Relaxed structures from a DFT study of SiSiSi adsorbed on Ru(10-15)

They can include metastable forms and reference structures, such as a clean host or a free molecule. Learned potentials proposed many of the starting structures, and made any amorphous part.

A slab (Ru80Si3), relaxed in rev-vdW-DF2 with the first 40 atoms held:
83
Lattice="12.5651 0 0 -1.1695 10.7792 0 0 0 22.5" pbc="T T F"
Ru 6.883 0.747 6
Ru 6.591 3.442 6
Ru 6.299 6.136 6
Ru 6.006 8.831 6
Ru 0.308 0.034 6.134
Ru 0.016 2.728 6.134
Ru -0.276 5.423 6.134
Ru -0.569 8.118 6.134
Ru 4.544 1.856 6.804
Ru 4.252 4.551 6.804
Ru 3.96 7.246 6.804
Ru 3.667 9.941 6.804
Ru 10.535 1.143 6.937
Ru 10.242 3.838 6.937
Ru 9.95 6.533 6.937
Ru 9.657 9.227 6.937
Ru 2.498 0.271 7.607
Ru 2.205 2.966 7.607
Ru 1.913 5.661 7.607
Ru 1.621 8.355 7.607
Ru 8.196 2.252 7.741
Ru 7.903 4.947 7.741
Ru 7.611 7.642 7.741
Ru 7.318 10.337 7.741
Ru 0.159 1.381 8.411
Ru -0.134 4.075 8.411
Ru -0.426 6.77 8.411
Ru -0.718 9.465 8.411
Ru 6.149 0.667 8.544
Ru 5.857 3.362 8.544
Ru 5.564 6.057 8.544
Ru 5.272 8.752 8.544
Ru 10.385 2.49 9.214
Ru 10.092 5.185 9.214
Ru 9.8 7.88 9.214
Ru 9.508 10.574 9.214
Ru 3.81 1.777 9.348
Ru 3.518 4.471 9.348
Ru 3.225 7.166 9.348
Ru 2.933 9.861 9.348
Ru 8.306 0.901 10.002
Ru 8.022 3.608 9.999
Ru 7.717 6.29 9.981
Ru 7.439 8.976 9.998
Ru 1.766 0.191 10.132
Ru 1.472 2.886 10.133
Ru 1.182 5.579 10.125
Ru 0.89 8.277 10.127
Ru 6.014 2.021 10.825
Ru 5.713 4.707 10.819
Ru 5.421 7.407 10.819
Ru 5.14 10.096 10.825
Ru 11.978 1.299 10.973
Ru 11.688 3.987 10.964
Ru 11.397 6.69 10.953
Ru 11.101 9.391 10.965
Ru 9.632 2.417 11.649
Ru 8.757 10.483 11.65
Ru 3.931 0.429 11.661
Ru 3.634 3.115 11.656
Ru 9.334 5.155 11.672
Ru 3.336 5.81 11.667
Ru 9.052 7.745 11.671
Ru 3.048 8.518 11.656
Ru 1.021 6.926 12.337
Ru 1.574 1.531 12.356
Ru 1.272 4.235 12.355
Ru 0.687 9.61 12.356
Ru 6.95 6.208 12.488
Ru 7.58 0.824 12.592
Ru 7.291 3.529 12.582
Ru 6.708 8.898 12.582
Ru 11.575 5.348 13.128
Ru 11.283 8.038 13.129
Ru 5.307 1.939 13.249
Ru 11.813 2.647 13.17
Ru 5.009 4.634 13.245
Ru 4.715 7.328 13.242
Ru 4.429 10.025 13.248
Ru 10.938 10.726 13.17
Si 9.878 1.071 13.716
Si 9.618 3.878 13.686
Si 9.057 9.051 13.686

A slab (Ru80Si3), relaxed in rev-vdW-DF2 with the first 40 atoms held:
83
Lattice="12.5651 0 0 -1.1695 10.7792 0 0 0 22.5" pbc="T T F"
Ru 6.883 0.747 6
Ru 6.591 3.442 6
Ru 6.299 6.136 6
Ru 6.006 8.831 6
Ru 0.308 0.034 6.134
Ru 0.016 2.728 6.134
Ru -0.276 5.423 6.134
Ru -0.569 8.118 6.134
Ru 4.544 1.856 6.804
Ru 4.252 4.551 6.804
Ru 3.96 7.246 6.804
Ru 3.667 9.941 6.804
Ru 10.535 1.143 6.937
Ru 10.242 3.838 6.937
Ru 9.95 6.533 6.937
Ru 9.657 9.227 6.937
Ru 2.498 0.271 7.607
Ru 2.205 2.966 7.607
Ru 1.913 5.661 7.607
Ru 1.621 8.355 7.607
Ru 8.196 2.252 7.741
Ru 7.903 4.947 7.741
Ru 7.611 7.642 7.741
Ru 7.318 10.337 7.741
Ru 0.159 1.381 8.411
Ru -0.134 4.075 8.411
Ru -0.426 6.77 8.411
Ru -0.718 9.465 8.411
Ru 6.149 0.667 8.544
Ru 5.857 3.362 8.544
Ru 5.564 6.057 8.544
Ru 5.272 8.752 8.544
Ru 10.385 2.49 9.214
Ru 10.092 5.185 9.214
Ru 9.8 7.88 9.214
Ru 9.508 10.574 9.214
Ru 3.81 1.777 9.348
Ru 3.518 4.471 9.348
Ru 3.225 7.166 9.348
Ru 2.933 9.861 9.348
Ru 8.321 0.89 9.994
Ru 8.025 3.588 10.003
Ru 7.733 6.308 10.008
Ru 7.446 8.996 9.989
Ru 1.771 0.192 10.113
Ru 1.477 2.885 10.127
Ru 1.176 5.58 10.13
Ru 0.883 8.275 10.125
Ru 6.011 2.021 10.81
Ru 5.719 4.713 10.824
Ru 5.426 7.404 10.817
Ru 5.105 10.092 10.81
Ru 11.98 1.309 10.944
Ru 11.099 9.377 10.947
Ru 11.684 3.996 10.96
Ru 11.399 6.682 10.96
Ru 3.331 5.799 11.637
Ru 3.028 8.514 11.64
Ru 3.925 0.431 11.674
Ru 9.647 2.35 11.676
Ru 3.636 3.127 11.665
Ru 9.349 5.107 11.66
Ru 9.05 7.858 11.68
Ru 8.751 10.496 11.732
Ru 1.597 1.52 12.33
Ru 0.7 9.634 12.334
Ru 1.267 4.226 12.358
Ru 0.994 6.921 12.353
Ru 7.54 0.795 12.479
Ru 6.73 8.992 12.505
Ru 7.288 3.517 12.582
Ru 7.061 6.179 12.598
Ru 11.861 2.638 13.128
Ru 11.281 8.048 13.125
Ru 11.014 10.742 13.095
Ru 5.317 1.937 13.236
Ru 5.003 4.616 13.248
Ru 11.529 5.338 13.167
Ru 4.408 10.045 13.247
Ru 4.629 7.31 13.262
Si 9.636 3.681 13.684
Si 9.35 6.56 13.708
Si 6.623 7.631 14.47
